Relaxed structures: Sc2SeTe2

One point defect at a time was put into Sc2SeTe2: Sc vacancy (3-fold site); Se-on-Te antisite; Sc interstitial. The perfect cell has 35 atoms. Its lattice was held, and the atoms relaxed.

A neutral Sc vacancy (3-fold site) in Sc2SeTe2 (P-6m2), 35-atom cell, relaxed in PBE (VASP):
{"group": "P-6", "cell": {"a": 11.542, "c": 9.369}, "sites": [["Sc", "1e", "2/3", "1/3", 0], ["Sc", "3j", 0.0958, 0.6209, 0], ["Sc", "3j", 0.2562, 0.0513, 0], ["Sc", "3k", 0.1464, 0.4168, 0.5], ["Sc", "3k", 0.4155, 0.2797, 0.5], ["Se", "1d", "1/3", "2/3", 0.5], ["Se", "3k", 0.0409, 0.8271, 0.5], ["Se", "3k", 0.4765, 0.0918, 0.5], ["Te", "2g", 0, 0, 0.1516], ["Te", "6l", 0.1434, 0.4316, 0.1816], ["Te", "6l", 0.4309, 0.287, 0.1819]]}

A neutral Se-on-Te antisite in Sc2SeTe2 (P-6m2), 35-atom cell, relaxed in PBE (VASP):
{"group": "P3", "cell": {"a": 11.542, "c": 9.369}, "sites": [["Sc", "1a", 0, 0, 0.9983], ["Sc", "1b", "1/3", "2/3", 0.5511], ["Sc", "3d", 0.0507, 0.8102, 0.4998], ["Sc", "3d", 0.1486, 0.4362, 0.9997], ["Sc", "3d", 0.4279, 0.2847, 0.999], ["Sc", "3d", 0.4767, 0.0936, 0.5001], ["Se", "1b", "1/3", "2/3", 0.8337], ["Se", "1c", "2/3", "1/3", 0.4988], ["Se", "3d", 0.1012, 0.6207, 0.4885], ["Se", "3d", 0.2393, 0.0505, 0.4963], ["Te", "1b", "1/3", "2/3", 0.1874], ["Te", "3d", 0.0489, 0.8101, 0.1805], ["Te", "3d", 0.0498, 0.8088, 0.8158], ["Te", "3d", 0.4762, 0.0921, 0.8162], ["Te", "3d", 0.4765, 0.0942, 0.1809]]}

A neutral Sc interstitial in Sc2SeTe2 (P-6m2), 35-atom cell, relaxed in PBE (VASP):
36
Lattice="0 0 9.3687 -2.1813 11.3344 0 -8.7252 -7.5563 0" pbc="T T T"
Sc -6.423 -1.239 0.016
Sc -4.348 2.529 0.003
Sc -8.669 -4.971 0.097
Te -2.182 1.285 1.645
Te -8.601 5.043 1.633
Te -8.619 -2.493 1.719
Te -4.263 -2.544 1.719
Te -6.515 1.225 1.717
Te -4.283 5.068 1.781
Te -2.098 8.897 1.76
Sc -1.952 6.261 3.252
Sc -8.365 5.211 4.536
Se -8.645 -7.036 4.644
Se -6.727 -3.612 4.628
Sc -2.383 1.345 4.552
Sc -4.272 -2.852 4.678
Se -4.332 -0.261 4.673
Sc -6.602 0.921 4.673
Se -6.511 3.468 4.704
Se -2.025 3.94 4.69
Se -3.987 7.484 4.687
Se -8.933 -0.103 4.833
Sc -4.461 4.937 4.83
Sc -2.066 9.214 4.793
Sc -8.651 -4.664 6.106
Te -4.261 -2.527 7.642
Te -2.131 1.377 7.59
Te -8.669 5.168 7.587
Te -8.671 -2.359 7.686
Te -6.481 1.23 7.654
Te -4.323 5.038 7.732
Te -2.128 8.987 7.707
Sc -8.616 2.541 9.346
Sc -2.129 6.364 9.276
Sc -2.163 -1.24 9.365
Sc -6.469 6.375 9.367
